Relaxed structures: LuPb on amorphous Al2O3

The learned potential PET-MAD made the oxide and the electrode by melting and quenching. DFT then relaxed the atoms toward forces of 0.1 eV/Å.

A periodic stack of oxide and electrode (Al58Lu20O87Pb20), relaxed in r2SCAN:
185
Lattice="10.5 0 0 0 10.5 0 0 0 26.9615" pbc="T T T"
Al 8.581 8.82 0.014
O 6.064 3.674 0.343
O 8.901 4.642 0.353
Al 2.722 5.939 0.353
O 6.318 6.164 0.492
Al 0.259 0.576 0.579
O 3.876 1.506 0.749
Al 5.636 1.973 0.679
O 2.74 4.232 0.666
Al 3.456 10.254 0.921
O 0.899 6.166 1.04
O 1.638 9.937 0.979
Al 2.552 2.642 1.095
Al 1.025 7.995 1.185
Al 7.323 4.895 1.294
Al 5.522 7.677 1.264
O 9.686 8.366 1.411
Al 10.025 5.302 1.583
O 3.952 6.706 1.634
O 4.821 9.498 1.769
O 10.081 1.25 2.058
O 6.072 1.494 2.325
O 8.627 6.147 2.342
O 7.966 9.856 2.614
O 6.486 7.76 2.697
O 2.171 2.399 2.826
O 0.093 4.199 2.831
O 1.801 7.844 2.824
Al 8.339 8.039 2.776
Al 6.196 10.197 2.824
O 7.219 4.202 2.908
Al 0.401 2.477 3.085
Al 3.224 6.678 3.284
Al 9.128 0.485 3.49
Al 6.517 2.767 3.7
O 2.572 5.099 3.831
Al 7.988 5.623 4.059
O 7.78 1.522 4.171
Al 0.943 8.421 4.233
O 4.757 3.032 4.335
Al 2.936 3.276 4.278
O 10.044 9.503 4.336
Al 0.717 5.047 4.433
O 8.15 7.454 4.433
O 10.3 1.602 4.452
O 5.973 9.609 4.495
O 4.181 7.46 4.623
Al 6.235 7.698 4.619
O 6.295 5.876 4.846
O 9.419 4.998 4.994
O 0.832 6.811 5.062
O 2.147 9.328 5.122
O 1.32 3.511 5.234
O 7.023 3.427 5.497
O 3.194 1.724 5.737
Al 3.296 8.232 5.943
Al 7.855 1.893 5.966
Al 0.368 2.177 6.04
Al 4.834 2.397 6.075
Al 6.596 10.019 6.105
Al 9.867 9.801 6.164
O 8.321 0.106 6.285
Al 2.492 0.204 6.287
Al 6.304 4.843 6.263
O 6.102 1.202 6.43
O 6.663 8.285 6.521
O 0.714 0.464 6.597
O 9.316 2.792 6.659
Al 9.162 4.595 6.74
Al 0.639 6.971 6.888
O 9.756 8.165 6.901
O 3.733 9.606 7.023
O 5.006 3.909 7.09
O 7.727 5.661 7.052
O 2.322 7.431 7.211
Al 8.009 7.462 7.413
O 0.016 5.452 7.541
Lu 3.241 8.557 8.952
Pb 1.959 2.345 9.238
Lu 4.826 3.808 9.283
Lu 0.174 5.007 9.725
Pb 7.923 3.681 9.802
Pb 8.289 0.327 10.049
Pb 4.591 0.838 10.105
Pb 8.2 7.525 10.139
Pb 5.146 6.681 10.288
Pb 0.809 7.808 10.643
Lu 1.584 0.05 11.374
Lu 5.978 9.083 11.941
Pb 9.913 2.268 12.089
Lu 2.498 3.21 12.23
Lu 6.602 2.054 12.254
Lu 7.93 5.495 12.368
Pb 5.006 4.663 12.601
Lu 9.236 9.431 12.78
Pb 0.449 5.495 12.893
Lu 3.127 7.186 12.918
Pb 3.893 0.33 13.319
Lu 1.134 1.317 14.746
Pb 7.464 7.732 14.672
Pb 1.177 8.684 14.706
Pb 8.381 2.081 15.019
Lu 5.997 10.469 15.577
Pb 1.978 4.282 15.69
Lu 5.262 4.567 15.656
Lu 9.534 5.683 15.685
Pb 4.424 7.63 15.721
Lu 9.531 9.836 16.501
Pb 3.514 1.883 16.758
Lu 2.555 9.548 17.642
Lu 10.121 2.682 17.711
Lu 7.018 7.62 17.773
Pb 7.681 4.666 18.025
Pb 0.028 7.419 17.974
Lu 2.671 5.976 18.282
Pb 7.494 0.051 18.413
Lu 5.844 2.393 18.512
O 3.325 7.91 19.264
Al 0.312 0.413 19.404
O 2.001 10.224 19.58
O 0.273 2.284 19.704
O 6.414 7.462 19.932
O 2.002 5.224 20.167
Al 4.69 7.451 20.308
Al 6.143 4.804 20.373
O 5.694 3.065 20.525
O 4.537 5.649 20.584
Al 0.517 6.27 20.63
Al 2.49 9.011 20.757
O 10.046 10.195 20.759
O 9.413 7.177 21.121
Al 7.628 7.115 21.186
Al 0.388 3.071 21.316
Al 3.175 4.613 21.437
O 1.585 7.576 21.461
O 4.243 8.718 21.475
Al 9.468 8.9 21.629
O 2.118 3.093 21.79
O 0.07 4.868 21.848
O 6.984 5.594 21.874
O 6.861 0.882 21.954
Al 5.616 2.259 22.137
O 7.706 8.644 22.139
O 2.279 10.005 22.339
O 9.78 2.273 22.399
O 4.384 3.635 22.633
O 4.297 1.088 22.794
Al 8.219 1.778 22.833
Al 4.012 9.726 22.945
O 2.997 5.621 22.985
Al 6.98 9.976 23
Al 3.019 2.311 23.118
O 7.018 3.055 23.05
Al 2.199 7.153 23.064
O 10.139 9.296 23.198
Al 7.121 4.742 23.442
Al 1.008 10.419 23.46
Al 10.38 5.205 23.568
O 0.652 6.791 23.934
O 1.536 1.499 24.005
O 3.255 8.259 23.964
O 5.593 9.592 24.031
O 8.06 0.412 24.087
Al 3.993 4.724 24.198
O 8.69 5.096 24.212
O 5.808 4.948 24.603
Al 10.37 8.261 24.606
O 3.071 3.265 24.713
O 0.386 4.135 24.973
O 1.156 9.475 25.057
Al 1.48 2.757 25.28
O 8.668 2.558 25.547
Al 2.675 8.732 25.541
Al 8.093 1.012 25.744
Al 9.214 4.128 25.663
O 9.139 7.877 25.671
Al 5.701 9.789 25.828
O 3.848 5.669 25.85
O 3.965 9.715 26.23
O 6.378 0.894 26.36
Al 5.447 5.097 26.353
O 9.232 0.015 26.701
O 2.204 7.639 26.77
O 1.226 1.995 26.904
O 6.716 8.756 26.897

A periodic stack of oxide and electrode (Al58Lu20O87Pb20), relaxed in r2SCAN:
185
Lattice="10.5 0 0 0 10.5 0 0 0 27.089" pbc="T T T"
O 0.027 7.119 0.211
O 4.25 5.054 0.343
O 4.881 2.13 0.363
O 7.07 3.819 0.416
O 6.062 10.107 0.441
Al 6.046 8.408 0.513
O 0.682 1.33 0.66
Al 0.911 3.114 0.707
Al 5.407 3.79 0.838
O 7.812 7.944 0.785
Al 2.691 4.982 1.199
Al 5.889 0.999 1.385
O 0.768 9.236 1.401
O 9.911 3.671 1.492
Al 8.171 3.171 1.553
O 4.763 7.931 1.563
O 2.433 3.297 1.745
O 7.632 1.466 1.936
Al 0.605 7.575 2.015
Al 1.022 0.285 2.129
O 1.895 6.255 2.118
Al 7.981 7.57 2.513
O 5.228 3.898 2.604
O 9.518 6.688 2.603
O 2.544 0.663 2.877
O 4.916 1.153 2.873
Al 3.392 2.346 2.941
Al 9.716 4.909 2.861
O 8.071 4.231 3.028
Al 8.443 0.358 3.084
O 6.566 6.635 3.062
Al 4.912 7.452 3.194
O 10.205 0.54 3.281
Al 6.458 4.864 3.449
O 7.87 9.15 3.379
Al 3.97 10.452 3.808
O 0.568 4.772 3.922
Al 1.942 6.159 3.96
O 3.883 6.24 3.962
O 1.091 7.765 3.982
O 4.709 8.886 4.279
O 2.79 3.056 4.48
O 8.278 0.856 4.779
Al 10.209 0.683 5.137
O 6.5 5.027 5.183
O 3.693 0.742 5.302
Al 1.281 3.824 5.307
Al 7.796 9.182 5.279
Al 0.595 8.562 5.524
O 10.446 2.449 5.559
O 2.21 5.432 5.562
O 9.505 9.316 5.575
O 5.604 2.31 5.689
Al 3.938 5.684 5.728
O 1.228 10.257 5.699
Al 7 1.33 5.9
Al 3.843 2.5 5.857
O 6.971 7.721 5.898
Al 5.167 8.727 6.136
O 6.488 10.121 6.095
O 9.083 5.437 6.424
Al 7.412 6.077 6.359
Al 6.155 3.829 6.508
O 4.356 4.17 6.503
O 7.762 2.817 6.591
O 4.356 7.132 6.615
Al 2.654 0.283 6.694
Al 9.428 3.464 6.811
O 0.944 7.446 6.873
O 2.663 2.046 7.138
O 0.655 4.246 7.094
O 3.819 9.484 7.133
Al 0.025 5.969 7.423
O 6.647 5.15 7.67
Lu 2.809 7.864 8.061
Lu 1.635 2.99 8.771
Pb 1.383 10.427 9.433
Pb 9.013 2.641 9.556
Lu 6.737 4.974 9.744
Pb 9.64 6.211 10.077
Pb 8.748 9.588 10.34
Pb 4.073 3.201 10.701
Pb 3.389 6.316 10.766
Pb 6.045 7.728 11.034
Lu 6.715 1.511 11.536
Lu 0.991 8.315 11.586
Pb 3.799 9.908 11.577
Lu 0.22 1.52 11.826
Lu 1.179 4.775 12.349
Pb 8.489 3.904 12.452
Lu 8.383 7.107 12.867
Lu 5.577 4.914 12.976
Lu 3.296 1.941 13.334
Pb 8.845 10.295 13.515
Lu 3.491 7.419 13.847
Lu 5.943 9.941 14.504
Pb 0.444 6.883 14.577
Lu 1.179 10.014 14.644
Pb 0.644 2.727 14.888
Pb 6.014 2.537 15.005
Pb 3.221 4.679 15.29
Lu 8.628 4.632 15.533
Pb 6.264 6.875 15.466
Lu 8.784 8.394 16.338
Pb 3.747 9.065 16.519
Pb 8.515 1.088 16.627
Lu 3.112 1.718 16.574
Lu 1.429 7.268 17.653
Pb 0.766 10.321 17.724
Lu 5.885 0.296 17.969
Pb 5.066 3.541 18.017
Lu 0.236 2.919 18.331
Pb 9.319 5.71 18.277
Al 7.491 2.754 19.196
Lu 6.289 6.009 19.54
O 9.197 2.578 19.762
O 1.824 7.488 19.836
O 5.756 10.072 20.046
O 4.574 7.315 20.122
O 2.705 4.849 20.272
O 1.182 2.358 20.578
Al 3.061 6.478 20.578
Al 1.232 8.953 20.664
Al 4.497 9.015 20.74
O 2.905 9.877 20.72
Al 9.392 6.568 20.837
O 9.882 8.265 20.778
O 6.593 2.336 20.884
Al 9.952 1.656 21.043
O 0.407 0.074 21.083
Al 6.701 0.598 21.141
O 8.416 0.393 21.175
O 3.63 2.312 21.243
O 7.67 6.451 21.244
Al 2.287 0.961 21.291
Al 2.302 3.554 21.27
O 5.639 4.834 21.398
Al 5.172 3.137 21.552
Al 9.461 9.64 21.717
O 10.249 6.106 22.398
O 2.897 6.648 22.393
O 4.863 8.649 22.431
Al 6.893 5.478 22.48
O 1.229 8.676 22.585
O 5.972 0.493 22.729
O 9.977 2.29 22.692
O 1.886 0.931 23.04
Al 1.222 6.968 23.005
O 2.136 3.699 23.065
O 5.125 3.146 23.429
O 8.104 4.575 23.438
Al 4.316 7.147 23.396
O 9.531 9.833 23.457
O 6.09 6.608 23.576
Al 0.862 10.095 23.747
Al 1.008 2.414 23.9
Al 8.854 2.97 23.862
Al 5.287 9.699 23.859
Al 6.02 1.719 24.011
Al 9.683 5.506 24.09
Al 3.561 3.857 24.185
O 7.783 1.612 24.468
O 3.948 5.577 24.616
O 0.773 6.336 24.611
O 6.97 9.193 24.556
O 10.196 3.819 24.666
O 4.088 8.499 24.689
Al 8.42 10.324 24.754
Al 6.962 7.416 24.859
O 4.969 0.675 24.956
O 0.378 1.082 24.989
O 8.632 6.91 25.178
O 1.232 9.182 25.263
O 2.983 2.693 25.365
Al 2.843 8.897 25.899
Al 3.838 1.359 26.155
Al 4.298 6.32 26.196
O 5.835 7.219 26.238
O 9.317 9.723 26.214
Al 1.198 6.299 26.293
Al 0.609 0.03 26.419
O 2.755 7.189 26.528
Al 9.144 7.963 26.633
O 2.837 10.495 26.644
O 1.459 4.688 27.006

A periodic stack of oxide and electrode (Al58Lu20O87Pb20), relaxed in r2SCAN:
185
Lattice="10.5 0 0 0 10.5 0 0 0 27.187" pbc="T T T"
O 7.593 10 0.154
O 4.404 3.138 0.419
O 5.362 7.889 0.452
O 4.678 0.244 0.613
Al 3.539 1.645 0.641
Al 9.056 5.681 0.557
Al 1.897 6.093 0.701
Al 9.453 9.931 0.735
O 8.429 3.964 0.834
Al 6.045 3.619 0.925
Al 3.898 8.963 0.87
O 0.823 9.858 0.909
O 9.604 1.184 1
O 7.869 6.786 1.007
Al 6.384 0.37 1.085
O 6.872 2.052 1.053
O 0.189 5.602 1.181
O 2.695 7.547 1.443
Al 0.939 1.115 1.533
Al 6.316 6.832 1.671
O 5.513 5.189 1.77
Al 8.657 2.471 1.863
O 2.681 1.713 2.192
O 9.225 9.041 2.214
O 2.334 5.017 2.258
O 0.106 2.852 2.473
Al 0.618 4.598 2.64
O 3.798 9.388 2.641
O 6.541 10.09 2.7
Al 3.996 5.205 2.816
Al 2.9 7.942 3.171
O 0.577 0.446 3.277
O 6.7 7.495 3.312
Al 7.797 8.914 3.259
O 7.825 2.482 3.386
Al 10.494 9.295 3.497
O 4.142 6.749 3.641
Al 3.391 2.331 3.712
Al 5.029 10.057 3.76
O 4.32 3.865 3.897
O 4.862 1.321 3.989
O 10.222 4.965 4.025
O 1.341 8.208 4.007
Al 0.384 2.007 4.095
Al 6.613 1.893 4.477
O 1.91 2.807 4.602
O 9.041 9.014 4.551
Al 5.599 7.338 4.791
O 4.954 8.913 5.015
O 7.196 0.491 5.293
O 9.948 1.625 5.482
O 1.901 5.908 5.545
Al 4.886 4.18 5.629
Al 9.943 5.257 5.688
O 5.59 5.797 5.718
O 6.272 3.083 5.786
Al 1.241 7.494 5.791
Al 2.038 4.214 5.939
O 10.027 6.995 6.099
Al 8.588 0.711 6.239
O 8.308 4.892 6.249
O 7.247 7.593 6.185
Al 8.841 8.304 6.163
O 3.551 3.792 6.577
O 0.391 3.981 6.623
Al 6.997 5.996 6.833
O 1.376 8.894 6.764
Al 7.48 3.503 7.03
Al 10.352 2.384 7.138
O 9.254 9.781 7.055
O 8.532 2.165 7.382
O 0.807 1.162 7.794
Al 0.483 9.975 7.775
O 6.701 4.719 8.098
Pb 5.603 10.195 8.311
Pb 1.755 5.958 9.118
Pb 3.353 8.875 9.661
Pb 4.268 1.842 10.111
Pb 7.208 8.191 10.142
Lu 6.962 4.989 10.213
Pb 10.151 9.598 10.456
Pb 9.585 3.059 10.686
Lu 7.519 0.803 10.817
Pb 4.18 6.059 11.005
Pb 9.879 6.209 11.065
Lu 2.02 3.729 11.546
Lu 1.814 8.088 12.078
Lu 5.211 8.876 12.536
Lu 5.261 3.003 12.802
Pb 3.142 0.632 13.019
Pb 0 0.795 13.193
Lu 8.899 8.338 13.213
Pb 6.759 6.007 13.448
Lu 8.916 3.817 13.633
Pb 7.034 0.598 13.881
Lu 3.734 5.95 14.036
Pb 0.695 5.862 14.061
Lu 2.32 3.026 14.95
Lu 2.423 8.807 15.525
Lu 6.02 3.928 15.734
Lu 6.263 8.088 15.789
Lu 4.747 0.761 16.06
Lu 9.278 0.819 16.052
Pb 9.333 8.249 16.7
Pb 8.964 3.896 16.767
Pb 1.759 1.071 17.148
Pb 3.896 6.19 17.078
Lu 0.885 5.736 17.36
Pb 6.735 2.297 18.239
Lu 3.87 3.433 18.341
Pb 4.72 8.959 18.337
Lu 6.722 5.734 18.564
Lu 7.512 9.966 18.824
Al 9.339 7.541 19.289
O 0.707 5.266 19.496
O 8.724 5.898 19.492
Lu 2.056 9.745 19.529
Al 9.622 4.315 19.563
O 2.625 3.616 20.036
O 0.257 8.444 19.96
O 10.358 2.632 20.178
O 8.117 8.241 20.527
O 8.47 0.438 20.679
Al 1.509 2.494 20.778
Al 4.829 4.867 20.785
O 6.372 5.998 20.768
Al 1.813 5.091 20.909
O 8.376 3.794 21.005
O 2.035 0.843 21.142
Al 8.927 2.09 21.07
O 3.406 5.802 21.508
O 2.462 8.601 21.473
Al 0.781 8.151 21.588
Al 6.87 7.453 21.748
Al 8.658 9.53 21.655
Al 7.285 4.839 21.855
O 0.843 6.438 21.92
O 1.329 3.754 22.152
O 4.745 10.465 22.226
O 5.754 4.072 22.301
Al 3.494 7.421 22.289
Al 3.277 0.77 22.424
O 5.204 7.783 22.364
O 10.189 9.242 22.523
O 3.569 2.486 22.636
O 7.31 9.059 22.672
O 9.158 1.898 22.872
O 7.644 6.233 22.916
Al 5.654 9.36 23.109
Al 5.129 2.86 23.445
Al 0.443 5.914 23.528
Al 2.451 3.579 23.642
O 9.648 4.769 23.705
Al 10.01 3.083 23.931
O 6.366 1.75 23.963
O 2.89 7.758 24.016
O 2.965 0.375 24.189
Al 8.009 1.354 24.192
O 1.928 5.253 24.201
O 9.981 7.313 24.22
Al 10.053 9.136 24.327
O 1.127 2.49 24.431
Al 8.493 6.329 24.502
O 4.021 3.58 24.697
O 8.555 10.19 24.651
O 5.177 9.051 24.841
Al 3.396 9.28 24.83
O 8.771 2.616 25.242
O 0.883 9.931 25.161
Al 1.689 1.035 25.276
Al 2.744 6.368 25.341
O 4.606 6.212 25.434
O 7.323 7.571 25.352
Al 5.609 7.56 25.835
O 8.774 5.39 25.99
Al 8.016 9.063 25.963
Al 4.428 4.436 26.189
Al 8.005 3.825 26.254
O 6.288 4.181 26.404
O 1.429 7.116 26.37
O 9.674 8.768 26.496
O 2.982 9.169 26.521
Al 1.14 8.843 26.68
O 2.887 5.162 26.753
O 2.005 1.459 26.955
